Relaxed point defects in Lu2TiO5 (Cmcm)

Each is one defect in a periodic cell, named by the atoms that it adds and removes. Nearby atoms may have rearranged, and its site needn't be the most stable one. Unless it was free, the lattice is the bulk crystal's, which may come from another functional.

One Ti vacancy (Lu20O50Ti9, charge -4), loosely relaxed in r2SCAN:
79
Lattice="0 0 -10.3109 0 10.754 0 10.0013 5.377 0" pbc="T T T"
O -0.001 7.404 -9.7
Lu 0.011 1.509 -9.594
Lu 1.997 6.945 -9.577
Lu 6.041 6.87 -9.606
Lu 3.963 12.248 -9.604
Lu 8.007 12.313 -9.585
O 4.079 7.601 -9.493
O 5.927 12.976 -9.501
O 1.997 2.282 -9.385
O 8.013 7.641 -9.377
O 0.11 10.319 -9.151
O 5.98 4.811 -9.053
O 4.042 10.188 -9.051
O 2.038 4.857 -9.034
O 7.959 10.225 -9.04
O 3.983 2.852 -7.734
O 0.003 3.008 -7.733
Ti 5.987 3.438 -7.735
Ti 1.982 3.511 -7.734
O 2.311 8.104 -7.73
O 6.028 8.235 -7.734
Ti 4.012 8.814 -7.734
Ti 8.006 8.889 -7.734
O 7.688 13.474 -7.738
O 2.038 4.848 -6.428
O 5.965 4.81 -6.417
O 4.028 10.189 -6.417
O 7.959 10.233 -6.434
O 9.883 15.695 -6.315
O 1.992 2.266 -6.09
O 8.009 7.659 -6.083
O 4.083 7.6 -5.974
O 5.929 12.978 -5.967
Lu 2.003 6.937 -5.887
Lu 6.045 6.868 -5.862
Lu 9.995 6.884 -5.873
Lu 3.964 12.248 -5.862
Lu 8.01 12.319 -5.888
O 0.005 7.404 -5.766
Lu 9.995 14.637 -4.606
Lu 1.993 3.876 -4.451
Lu 8.005 9.263 -4.452
Lu 5.984 3.827 -4.436
Lu 4.02 9.204 -4.44
O 3.967 3.147 -4.22
O 6.034 8.524 -4.219
O 2.012 8.558 -4.158
O 9.997 8.616 -4.205
O 7.992 13.936 -4.138
O 0.07 0.606 -3.858
O 2.115 5.927 -3.886
O 6.034 5.915 -3.884
O 3.978 11.29 -3.884
O 7.903 11.311 -3.888
Ti 0.01 1.904 -2.578
O 1.995 2.493 -2.573
Ti 1.932 7.251 -2.581
Ti 6.004 7.268 -2.579
O 0.01 7.617 -2.58
O 4.096 7.841 -2.58
O 8.003 7.869 -2.583
Ti 4.014 12.644 -2.577
Ti 8.112 12.626 -2.575
O 5.898 13.217 -2.577
O 2.117 5.936 -1.267
O 6.029 5.915 -1.273
O 9.943 5.982 -1.298
O 3.97 11.29 -1.272
O 7.902 11.302 -1.272
O 0.006 3.24 -0.951
O 2.015 8.563 -1.011
O 7.994 13.934 -1.007
O 3.969 3.149 -0.937
O 6.037 8.523 -0.937
Lu 5.985 3.825 -0.721
Lu 1.998 3.887 -0.705
Lu 4.023 9.204 -0.717
Lu 8.012 9.253 -0.706
Lu 0.009 9.258 -0.55

One Ti vacancy (Lu20O50Ti9, charge -3, atomic moments summing to 0.9 μB), loosely relaxed in r2SCAN:
79
Lattice="0 0 -10.3109 0 10.754 0 10.0013 5.377 0" pbc="T T T"
O 0.002 7.435 -9.657
Lu 0.003 1.573 -9.584
Lu 2.003 6.937 -9.578
Lu 6.034 6.871 -9.608
Lu 3.97 12.248 -9.607
Lu 8.003 12.313 -9.582
O 4.076 7.601 -9.489
O 5.931 12.978 -9.497
O 1.999 2.274 -9.386
O 8.005 7.648 -9.384
O 5.987 4.812 -9.053
O 4.022 10.189 -9.051
O 0.013 10.328 -9.069
O 2.045 4.85 -9.04
O 7.953 10.227 -9.042
O 3.976 2.864 -7.734
O 0.004 2.993 -7.734
Ti 5.994 3.443 -7.735
Ti 2.017 3.52 -7.734
O 2.301 8.114 -7.733
O 6.032 8.247 -7.734
Ti 4.003 8.82 -7.734
Ti 7.97 8.898 -7.734
O 7.697 13.487 -7.735
O 2.043 4.849 -6.425
O 5.984 4.812 -6.417
O 4.018 10.189 -6.416
O 7.953 10.228 -6.427
O 9.983 15.704 -6.4
O 1.999 2.272 -6.082
O 8.005 7.651 -6.083
O 4.076 7.601 -5.979
O 5.93 12.979 -5.971
Lu 0.001 1.572 -5.884
Lu 2.004 6.937 -5.888
Lu 6.035 6.87 -5.86
Lu 3.97 12.248 -5.86
Lu 8.003 12.314 -5.888
O 0.003 7.436 -5.81
Lu 0.003 9.214 -4.594
Lu 5.98 3.827 -4.437
Lu 1.991 3.876 -4.44
Lu 4.026 9.206 -4.441
Lu 8.01 9.256 -4.441
O 3.965 3.148 -4.204
O 6.037 8.525 -4.202
O 2.017 8.562 -4.175
O 10 8.573 -4.215
O 7.992 13.939 -4.166
O 0.012 0.566 -3.9
O 2.073 5.933 -3.881
O 6.023 5.914 -3.884
O 3.987 11.29 -3.884
O 7.949 11.311 -3.881
Ti 0.011 1.862 -2.578
O 1.973 2.467 -2.577
Ti 1.959 7.261 -2.578
Ti 5.995 7.256 -2.578
O 0.009 7.729 -2.579
O 4.065 7.823 -2.578
O 8.022 7.843 -2.579
Ti 4.03 12.634 -2.578
Ti 8.097 12.639 -2.578
O 5.927 13.202 -2.578
O 2.073 5.935 -1.274
O 6.022 5.913 -1.272
O 9.999 5.943 -1.257
O 3.984 11.29 -1.271
O 7.949 11.309 -1.277
O 3.966 3.149 -0.953
O 6.037 8.525 -0.954
O 2.017 8.563 -0.982
O 7.992 13.939 -0.989
O 0 3.197 -0.941
Lu 5.98 3.826 -0.72
Lu 1.992 3.878 -0.716
Lu 4.026 9.205 -0.716
Lu 8.011 9.255 -0.716
Lu 0.004 9.212 -0.562

One interstitial O atom (Lu20O51Ti10, charge -1, atomic moments summing to 0.9 μB), loosely relaxed in r2SCAN:
81
Lattice="0 0 -10.3109 0 10.754 0 10.0013 5.377 0" pbc="T T T"
Lu 2.014 6.928 -9.605
Lu 6.037 6.875 -9.599
Lu 3.992 12.278 -9.602
Lu 8.022 12.301 -9.596
Lu 0.027 1.392 -9.449
O 1.997 2.25 -9.369
O 4.037 7.596 -9.393
O 8.048 7.595 -9.355
O 5.991 12.959 -9.447
O 0.03 7.656 -9.346
O 9.376 15.475 -9.223
O 5.955 4.809 -9.057
O 4.025 10.202 -9.064
O 7.996 10.215 -9.053
O 2.008 4.855 -9.048
O 2.06 8.368 -7.771
Ti 0.047 9.138 -7.781
O 4.017 2.878 -7.739
O 0.022 3.007 -7.72
Ti 1.959 3.528 -7.723
Ti 6.002 3.474 -7.742
O 6.037 8.295 -7.741
Ti 4.014 8.895 -7.744
Ti 7.999 8.9 -7.73
O 7.854 13.592 -7.749
O 0.968 10.877 -7.475
O 5.957 4.815 -6.426
O 1.98 4.884 -6.431
O 4.07 10.205 -6.426
O 8.012 10.225 -6.424
O 9.299 15.58 -6.353
O 0.014 7.726 -6.164
O 2.016 2.334 -6.053
O 4.021 7.602 -6.098
O 8.03 7.629 -6.092
O 5.985 12.964 -6.033
Lu 0.036 1.504 -5.9
Lu 6.028 6.886 -5.876
Lu 1.99 6.959 -5.904
Lu 3.984 12.284 -5.874
Lu 8.017 12.314 -5.905
Lu 6.002 3.825 -4.455
Lu 4.029 9.206 -4.452
Lu 8.035 9.206 -4.454
Lu 2.01 3.874 -4.446
Lu 9.978 14.584 -4.443
O 0.024 3.133 -4.189
O 3.999 3.145 -4.198
O 2.003 8.547 -4.249
O 6.029 8.499 -4.208
O 7.993 13.865 -4.202
O 0.155 0.517 -3.908
O 6.075 5.899 -3.902
O 2.032 5.954 -3.924
O 4.007 11.278 -3.9
O 8.053 11.273 -3.92
O 2.013 2.435 -2.575
Ti 2.106 7.241 -2.588
Ti 6.166 7.216 -2.581
O 3.972 7.816 -2.587
O 8.01 7.762 -2.578
Ti 4.095 12.596 -2.582
Ti 8.08 12.568 -2.59
O 5.978 13.142 -2.588
O 9.992 13.183 -2.611
Ti 0.182 1.829 -2.55
O 2.028 5.913 -1.278
O 6.077 5.892 -1.267
O 8.088 11.248 -1.275
O 4.03 11.271 -1.271
O 0.193 0.517 -1.221
O 3.996 3.133 -0.95
O 7.987 13.839 -0.998
O 0.022 3.095 -0.941
O 2.006 8.524 -0.933
O 6.034 8.492 -0.948
Lu 9.974 14.562 -0.773
Lu 1.997 3.835 -0.686
Lu 6.005 3.816 -0.713
Lu 4.03 9.197 -0.723
Lu 8.047 9.182 -0.69

One interstitial Lu atom (Lu21O50Ti10, charge +3), loosely relaxed in r2SCAN:
81
Lattice="0 0 -10.3109 0 10.754 0 10.0013 5.377 0" pbc="T T T"
Lu 9.917 6.937 -9.678
Lu 4.066 12.308 -9.67
Lu 1.991 6.871 -9.592
Lu 6.007 6.901 -9.63
Lu 7.97 12.28 -9.647
O 7.965 7.634 -9.354
O 6.014 13.015 -9.356
O 3.998 7.605 -9.333
O 9.983 12.981 -9.333
O 1.99 1.857 -9.129
O 1.986 4.711 -9.092
O 5.956 4.851 -9.058
O 8.013 10.229 -9.058
O 0.201 10.229 -9.011
O 3.777 10.226 -9.013
O 3.996 2.971 -7.735
Ti 1.977 3.469 -7.735
Ti 5.865 3.555 -7.738
O 1.993 8.364 -7.736
O 5.975 8.368 -7.736
O 9.983 8.351 -7.736
Ti 4.152 8.736 -7.735
Ti 8.098 8.933 -7.738
Lu 1.992 10.714 -7.731
O 8.006 13.74 -7.74
Ti 9.82 14.114 -7.736
O 0.198 10.228 -6.46
O 3.78 10.225 -6.457
O 1.986 4.712 -6.38
O 5.955 4.849 -6.415
O 8.014 10.226 -6.417
O 1.989 1.859 -6.34
O 3.999 7.605 -6.137
O 7.965 7.635 -6.12
O 6.013 13.014 -6.119
O 9.983 12.981 -6.14
Lu 1.991 6.872 -5.878
Lu 6.008 6.899 -5.846
Lu 9.918 6.936 -5.795
Lu 4.064 12.307 -5.799
Lu 7.972 12.278 -5.845
Lu 1.987 3.873 -4.36
Lu 6 3.868 -4.439
Lu 0.005 9.22 -4.44
Lu 3.979 9.22 -4.438
Lu 7.977 9.244 -4.441
O 1.991 8.47 -4.27
O 3.979 3.129 -4.247
O 5.98 8.522 -4.231
O 9.998 8.51 -4.245
O 8 13.903 -4.234
O 1.993 5.914 -3.888
O 6 5.934 -3.886
O 9.932 5.905 -3.884
O 4.055 11.281 -3.884
O 7.992 11.31 -3.888
O 1.985 2.42 -2.58
Ti 9.971 7.23 -2.58
Ti 2.002 7.264 -2.58
Ti 6.01 7.261 -2.58
O 7.997 7.841 -2.58
O 0.013 7.857 -2.581
O 3.958 7.853 -2.58
Ti 4.035 12.606 -2.578
Ti 8.002 12.639 -2.584
O 5.979 13.218 -2.581
O 1.993 5.913 -1.272
O 5.998 5.934 -1.276
O 9.933 5.904 -1.276
O 4.055 11.281 -1.273
O 7.993 11.307 -1.285
O 3.979 3.129 -0.912
O 1.99 8.47 -0.889
O 5.981 8.525 -0.931
O 9.999 8.51 -0.915
O 7.999 13.907 -0.936
Lu 1.988 3.873 -0.801
Lu 5.999 3.869 -0.723
Lu 0.002 9.22 -0.721
Lu 3.978 9.218 -0.721
Lu 7.979 9.243 -0.721

O in place of one Lu atom (Lu19O51Ti10, charge +1), loosely relaxed in r2SCAN:
80
Lattice="0 0 -10.3109 0 10.754 0 10.0013 5.377 0" pbc="T T T"
O 9.378 6.42 -9.736
O 8.292 7.249 -9.661
Lu 5.949 6.844 -9.601
Lu 1.965 6.967 -9.619
Lu 3.972 12.318 -9.573
Lu 8.023 12.259 -9.592
O 6.041 12.941 -9.359
O 9.995 13.264 -9.36
O 2.032 2.382 -9.27
O 9.082 5.189 -9.328
O 3.982 7.609 -9.3
O 5.856 4.797 -9.052
O 8.099 10.115 -9.073
O 1.679 4.943 -9.032
O 3.889 10.225 -9.045
O 6.352 8.12 -7.861
Ti 1.745 3.524 -7.786
O 4.096 2.919 -7.707
Ti 5.873 3.49 -7.714
O 1.943 8.349 -7.692
Ti 3.747 8.929 -7.728
O 8.044 13.592 -7.666
Ti 8.045 8.97 -7.598
O 9.923 8.482 -7.543
Ti 9.871 14.059 -7.534
O 9.948 15.557 -6.52
O 6.05 4.831 -6.416
O 2.094 4.86 -6.413
O 3.914 10.236 -6.42
O 7.826 10.25 -6.352
O 4.055 7.648 -6.188
O 1.993 2.261 -6.121
O 0.016 7.536 -6.06
O 8.046 7.631 -5.961
O 5.997 12.992 -6.039
Lu 0.024 1.514 -5.881
Lu 6.053 6.905 -5.903
Lu 3.985 12.308 -5.857
Lu 2.088 6.873 -5.837
Lu 7.941 12.281 -5.769
Lu 2.054 3.875 -4.483
Lu 6.009 3.871 -4.437
Lu 0.041 9.23 -4.4
Lu 7.995 9.204 -4.37
Lu 4.024 9.251 -4.447
O 0.041 3.131 -4.229
O 4.025 3.151 -4.204
O 2.031 8.51 -4.245
O 5.988 8.523 -4.237
O 8.025 13.908 -4.208
O 0.105 0.513 -3.88
O 2.059 5.93 -3.865
O 5.999 5.939 -3.905
O 4.049 11.301 -3.88
O 8.061 11.288 -3.84
Ti 0.19 2.005 -2.613
O 2.065 2.404 -2.592
Ti 6.084 7.233 -2.582
Ti 2.12 7.253 -2.553
O 7.925 7.84 -2.598
O 0.016 7.89 -2.566
O 4.006 7.857 -2.553
Ti 4.063 12.616 -2.563
Ti 8 12.634 -2.555
O 6.034 13.188 -2.571
O 9.916 5.949 -1.399
O 0.03 3.328 -1.27
O 6.053 5.884 -1.283
O 2.112 5.949 -1.234
O 4.082 11.302 -1.25
O 8.013 11.291 -1.246
O 3.995 3.141 -0.923
O 2.014 8.576 -0.919
O 8.014 13.86 -0.922
O 6.047 8.481 -0.83
Lu 8.063 9.229 -0.768
Lu 9.994 14.638 -0.827
Lu 5.999 3.82 -0.696
Lu 4.045 9.243 -0.699
Lu 1.973 3.84 -0.62

O in place of one Lu atom (Lu19O51Ti10, charge -1), loosely relaxed in r2SCAN:
80
Lattice="0 0 -10.3109 0 10.754 0 10.0013 5.377 0" pbc="T T T"
Lu 6.021 6.832 -9.581
Lu 1.98 7.006 -9.618
Lu 8.022 12.233 -9.621
Lu 3.95 12.319 -9.584
O 4.021 7.579 -9.377
O 6.033 12.916 -9.436
O 9.983 13.209 -9.378
O 2.02 2.439 -9.269
O 5.895 4.777 -9.063
O 1.622 4.98 -9.09
O 8.2 7.191 -9.123
O 7.993 10.09 -9.094
O 3.956 10.217 -9.053
O 9.277 15.738 -9.071
O 9.434 6.372 -8.792
Ti 1.676 3.605 -7.806
O 6.041 8.266 -7.793
O 4.189 2.862 -7.727
Ti 5.945 3.463 -7.728
O 2.015 8.351 -7.739
Ti 3.951 8.895 -7.746
O 7.995 13.563 -7.7
Ti 7.937 8.926 -7.637
Ti 9.846 14.186 -7.648
O 9.884 8.692 -7.518
O 0.025 10.189 -6.498
O 6.067 4.812 -6.421
O 2.144 4.9 -6.449
O 4.01 10.22 -6.437
O 7.756 10.233 -6.378
O 1.999 2.281 -6.207
O 4.023 7.63 -6.104
O 7.976 7.616 -6.062
O 9.994 12.978 -6.127
Lu 10 6.924 -6.027
O 6.015 12.971 -6.006
Lu 2.032 6.933 -5.876
Lu 5.998 6.879 -5.869
Lu 3.988 12.304 -5.888
Lu 7.979 12.27 -5.798
Lu 2.01 3.88 -4.511
Lu 4.027 9.237 -4.451
Lu 6.018 3.831 -4.432
Lu 8.03 9.184 -4.405
Lu 0.026 9.273 -4.431
O 0.033 3.16 -4.347
O 4.01 3.148 -4.24
O 6.002 8.502 -4.213
O 2.018 8.552 -4.25
O 8.037 13.894 -4.208
O 0.023 0.591 -4.073
O 5.983 5.907 -3.893
O 1.993 5.958 -3.889
O 4.033 11.297 -3.905
O 8.093 11.276 -3.857
Ti 0.159 1.866 -2.628
O 2.084 2.38 -2.647
Ti 6.091 7.22 -2.576
Ti 2.06 7.274 -2.561
O 7.945 7.772 -2.609
O 0.023 7.896 -2.555
O 3.997 7.869 -2.559
Ti 3.997 12.61 -2.585
Ti 8.042 12.63 -2.559
O 6.043 13.186 -2.585
O 0.116 0.567 -1.435
O 0.043 3.402 -1.417
O 6.054 5.879 -1.263
O 2.12 5.971 -1.256
O 8.03 11.249 -1.264
O 4.047 11.294 -1.264
O 3.974 3.145 -0.943
O 6.084 8.461 -0.85
O 2.001 8.611 -0.906
O 8.023 13.863 -0.934
Lu 8.128 9.171 -0.751
Lu 6.002 3.796 -0.72
Lu 1.933 3.853 -0.667
Lu 4.061 9.22 -0.708
Lu 9.978 14.741 -0.746

O in place of one Lu atom (Lu19O51Ti10, charge -3), loosely relaxed in r2SCAN:
80
Lattice="0 0 -10.3109 0 10.754 0 10.0013 5.377 0" pbc="T T T"
O 8.249 7.312 -9.88
Lu 2.004 6.918 -9.611
Lu 7.976 12.218 -9.592
Lu 3.934 12.284 -9.59
Lu 6.095 6.922 -9.548
O 4.018 7.595 -9.442
O 9.974 12.884 -9.371
O 5.974 12.955 -9.405
O 1.987 2.33 -9.292
O 5.932 4.824 -9.051
O 8.023 10.084 -9.112
O 3.957 10.211 -9.052
O 1.98 4.883 -9.043
O 0.104 10.126 -9.01
O 8.051 7.11 -8.42
Ti 2.027 3.508 -7.782
Ti 0.026 8.883 -7.786
O 4.078 2.906 -7.723
Ti 6.009 3.503 -7.735
O 2.001 8.24 -7.732
O 5.819 8.311 -7.73
Ti 4.009 8.87 -7.74
Ti 8.273 8.955 -7.654
O 7.962 13.64 -7.742
O 0.073 3.348 -7.528
O 6.047 4.847 -6.429
O 2.241 4.855 -6.406
O 3.955 10.215 -6.416
O 7.928 10.269 -6.38
O 9.974 15.526 -6.412
O 2.016 2.209 -6.15
Lu 9.991 6.885 -6.051
O 3.98 7.619 -6.02
O 7.994 7.685 -6.033
O 6.005 13.005 -6.048
O 9.998 12.95 -6.017
Lu 1.995 6.894 -5.856
Lu 6.003 6.943 -5.899
Lu 4.01 12.28 -5.87
Lu 8.006 12.317 -5.821
Lu 2.01 3.848 -4.492
O 0.027 3.157 -4.353
Lu 5.996 3.865 -4.442
Lu 3.982 9.22 -4.44
Lu 8.026 9.218 -4.412
Lu 10 14.64 -4.426
O 4.011 3.14 -4.241
O 1.981 8.53 -4.18
O 5.985 8.543 -4.226
O 7.996 13.928 -4.171
O 0.019 0.611 -4.1
O 1.97 5.912 -3.872
O 5.954 5.933 -3.916
O 4.077 11.293 -3.893
O 8.03 11.31 -3.857
Ti 0.168 1.845 -2.641
O 2.085 2.366 -2.634
Ti 6.064 7.236 -2.573
O 3.963 7.828 -2.569
O 7.917 7.759 -2.631
Ti 4.049 12.617 -2.574
O 5.978 13.235 -2.565
Ti 2.046 7.229 -2.547
Ti 8.093 12.63 -2.538
O 9.973 13.168 -2.536
O 0.142 0.48 -1.527
O 0.03 3.425 -1.476
O 2.081 5.895 -1.256
O 5.986 5.913 -1.261
O 4.038 11.289 -1.262
O 7.964 11.278 -1.255
O 3.964 3.143 -0.928
O 1.971 8.533 -0.93
O 6.019 8.53 -0.94
O 8.001 13.9 -0.889
Lu 8.087 9.15 -0.796
Lu 5.979 3.839 -0.704
Lu 4.005 9.204 -0.706
Lu 1.924 3.785 -0.65
Lu 9.993 14.714 -0.644

O in place of one Lu atom (Lu19O51Ti10, charge -5), loosely relaxed in r2SCAN:
80
Lattice="0 0 -10.3109 0 10.754 0 10.0013 5.377 0" pbc="T T T"
Lu 1.961 6.887 -9.6
Lu 4.031 12.332 -9.556
Lu 8.07 12.313 -9.582
Lu 6.008 6.993 -9.545
O 3.944 7.617 -9.422
O 2.065 2.283 -9.253
O 0.016 7.662 -9.324
O 6.062 13.012 -9.333
O 7.951 7.788 -9.181
O 8.448 10.293 -9.092
O 1.997 4.838 -9.024
O 6.078 4.886 -9.014
O 3.973 10.243 -9.013
O 0.145 10.248 -8.925
Ti 8.376 8.961 -7.772
O 4.128 2.95 -7.68
Ti 2.079 3.495 -7.742
Ti 6.093 3.542 -7.701
O 2.015 8.263 -7.691
O 5.724 8.255 -7.701
Ti 3.958 8.888 -7.697
Ti 0.114 8.994 -7.682
O 8.031 13.749 -7.687
O 0.142 3.203 -7.529
O 2.226 4.854 -6.378
O 6.094 4.896 -6.396
O 3.96 10.245 -6.382
O 7.936 10.297 -6.44
O 7.977 7.686 -6.238
O 0.256 10.209 -6.241
O 2.06 2.191 -6.063
O 0.021 7.61 -6.02
O 3.937 7.641 -5.968
O 6.076 13.045 -6.046
Lu 5.977 6.995 -5.869
Lu 9.974 6.955 -5.893
Lu 1.977 6.892 -5.773
Lu 4.07 12.318 -5.828
Lu 8.065 12.322 -5.808
Lu 8.012 9.218 -4.473
O 0.019 3.228 -4.428
Lu 2.028 3.823 -4.42
Lu 6.086 3.928 -4.423
Lu 3.937 9.264 -4.397
O 4.12 3.191 -4.284
O 5.949 8.59 -4.311
Lu 0.006 9.448 -4.183
O 9.102 6.05 -4.104
O 1.955 8.501 -4.108
O 8.061 13.908 -4.131
O 5.886 5.985 -3.866
O 4.07 11.341 -3.855
O 7.964 11.285 -3.859
O 1.974 5.896 -3.822
O 2.326 2.601 -2.575
O 7.734 7.945 -2.586
Ti 1.811 7.221 -2.492
Ti 5.885 7.315 -2.54
O 4.026 7.96 -2.534
Ti 7.987 12.584 -2.509
Ti 4.053 12.709 -2.538
O 9.96 13.06 -2.514
O 6.054 13.302 -2.53
Ti 9.441 6.661 -2.31
O 0.72 10.638 -2.316
O 1.847 5.824 -1.223
O 5.693 6.003 -1.225
O 9.986 8.237 -1.242
O 7.937 11.222 -1.237
O 4.061 11.347 -1.218
O 8.504 5.75 -1.117
O 1.944 8.474 -0.9
O 8.051 13.818 -0.886
O 4.071 3.22 -0.799
O 5.995 8.609 -0.795
Lu 1.898 3.661 -0.657
Lu 6.085 3.956 -0.683
Lu 3.95 9.259 -0.679
Lu 8.11 9.098 -0.641
Lu 9.948 14.861 -0.615

O in place of one Lu atom (Lu19O51Ti10, charge -2, atomic moments summing to 0.8 μB), loosely relaxed in r2SCAN:
80
Lattice="0 0 -10.3109 0 10.754 0 10.0013 5.377 0" pbc="T T T"
Lu 6.022 6.924 -9.6
Lu 1.972 6.968 -9.621
Lu 3.949 12.324 -9.591
Lu 8.007 12.335 -9.625
O 3.985 7.62 -9.405
O 5.997 12.99 -9.429
O 9.988 13.163 -9.411
O 2.016 2.399 -9.288
O 7.95 7.748 -9.295
O 1.737 4.941 -9.062
O 6.01 4.842 -9.047
O 3.974 10.228 -9.047
O 8.126 10.3 -9.046
O 9.996 15.638 -8.961
O 9.987 6.167 -8.602
Ti 1.778 3.561 -7.794
Ti 8.075 8.921 -7.785
O 4.136 2.918 -7.734
Ti 5.937 3.495 -7.732
O 1.945 8.233 -7.699
O 5.88 8.318 -7.732
Ti 4.054 8.886 -7.733
O 8.021 13.593 -7.699
Ti 9.986 14.048 -7.584
O 9.95 8.689 -7.53
O 2.201 4.847 -6.421
O 6.019 4.83 -6.417
O 3.954 10.215 -6.422
O 7.73 10.209 -6.397
O 9.97 15.442 -6.419
O 1.986 2.22 -6.2
O 7.97 7.582 -6.17
Lu 9.983 6.85 -6.081
O 3.991 7.623 -6.065
O 9.987 12.858 -6.05
O 5.988 12.992 -6.043
Lu 5.986 6.9 -5.867
Lu 3.976 12.296 -5.887
Lu 2.031 6.868 -5.846
Lu 7.941 12.231 -5.838
Lu 1.972 3.83 -4.498
Lu 8.006 9.192 -4.482
Lu 5.989 3.84 -4.434
O 9.993 8.503 -4.375
Lu 3.985 9.225 -4.444
Lu 9.987 14.619 -4.39
O 3.986 3.136 -4.248
O 1.981 8.517 -4.227
O 5.982 8.51 -4.223
O 7.991 13.883 -4.218
O 0.01 0.578 -4.082
O 1.986 5.901 -3.868
O 5.981 5.911 -3.895
O 4.027 11.294 -3.898
O 8.05 11.269 -3.863
Ti 0.074 1.871 -2.638
O 2.045 2.386 -2.637
Ti 2.073 7.241 -2.562
Ti 6.106 7.249 -2.584
O 3.951 7.848 -2.573
O 7.943 7.753 -2.631
Ti 3.983 12.629 -2.585
Ti 8.026 12.613 -2.561
O 5.984 13.214 -2.573
O 9.973 13.225 -2.537
O 0.033 0.555 -1.451
O 9.994 8.807 -1.437
O 6.016 5.931 -1.256
O 3.991 11.311 -1.259
O 7.947 11.305 -1.251
O 2.102 5.937 -1.249
O 6.028 8.543 -0.957
O 3.95 3.167 -0.944
O 1.983 8.58 -0.939
O 7.993 13.952 -0.944
Lu 9.988 14.721 -0.764
Lu 1.897 3.82 -0.67
Lu 5.967 3.855 -0.724
Lu 4.016 9.24 -0.718
Lu 8.089 9.177 -0.664

O in place of one Lu atom (Lu19O51Ti10, charge -4, atomic moments summing to 0.9 μB), loosely relaxed in r2SCAN:
80
Lattice="0 0 -10.3109 0 10.754 0 10.0013 5.377 0" pbc="T T T"
Lu 1.964 6.91 -9.611
Lu 8.067 12.34 -9.586
Lu 6.015 6.989 -9.544
Lu 4.026 12.318 -9.537
O 3.95 7.616 -9.435
O 0.015 7.698 -9.374
O 2.062 2.304 -9.26
O 6.054 13.016 -9.331
O 7.942 7.822 -9.175
O 8.453 10.326 -9.055
O 2.022 4.868 -8.996
O 6.071 4.887 -9.007
O 0.198 10.238 -8.977
O 3.986 10.231 -9.01
Ti 8.385 8.962 -7.754
O 4.103 2.95 -7.677
Ti 2.102 3.5 -7.732
Ti 6.094 3.54 -7.699
O 5.736 8.247 -7.693
O 2.011 8.253 -7.698
Ti 3.969 8.884 -7.696
Ti 0.126 8.991 -7.739
O 8.028 13.749 -7.698
O 0.145 3.198 -7.494
O 6.09 4.891 -6.392
O 3.957 10.229 -6.378
O 7.933 10.275 -6.417
O 2.219 4.826 -6.346
O 0.212 10.209 -6.287
O 7.995 7.657 -6.192
O 6.063 13.038 -6.057
O 2.059 2.181 -6.044
O 0.015 7.607 -5.995
O 3.938 7.621 -5.97
Lu 0.003 1.569 -5.895
Lu 5.98 6.987 -5.863
Lu 1.977 6.863 -5.789
Lu 4.065 12.301 -5.823
Lu 8.046 12.306 -5.825
Lu 8.018 9.22 -4.468
Lu 2.003 3.796 -4.388
Lu 6.056 3.916 -4.426
Lu 3.952 9.246 -4.397
O 0.001 3.119 -4.329
O 4.091 3.174 -4.259
O 5.969 8.58 -4.289
Lu 0.001 9.292 -4.313
O 8.021 13.883 -4.159
O 1.976 8.462 -4.12
O 9.17 5.946 -4.003
O 5.91 5.973 -3.865
O 7.963 11.284 -3.854
O 1.912 5.875 -3.825
O 4.068 11.323 -3.849
O 7.78 7.924 -2.582
O 0.685 10.669 -2.579
O 2.29 2.564 -2.542
Ti 1.778 7.213 -2.512
Ti 5.874 7.296 -2.539
O 4.051 7.928 -2.533
Ti 7.932 12.595 -2.522
Ti 4.021 12.682 -2.531
O 9.945 13.058 -2.531
O 6.04 13.286 -2.524
Ti 9.431 6.874 -2.274
O 1.879 5.857 -1.216
O 5.771 5.981 -1.226
O 9.979 8.392 -1.229
O 4.029 11.338 -1.204
O 7.876 11.267 -1.22
O 8.694 5.907 -1.023
O 1.945 8.537 -0.949
O 8.043 13.884 -0.903
O 4.048 3.203 -0.798
O 6.013 8.594 -0.817
Lu 6.043 3.926 -0.664
Lu 3.971 9.251 -0.681
Lu 9.955 14.873 -0.686
Lu 1.914 3.712 -0.636
Lu 8.086 9.173 -0.603
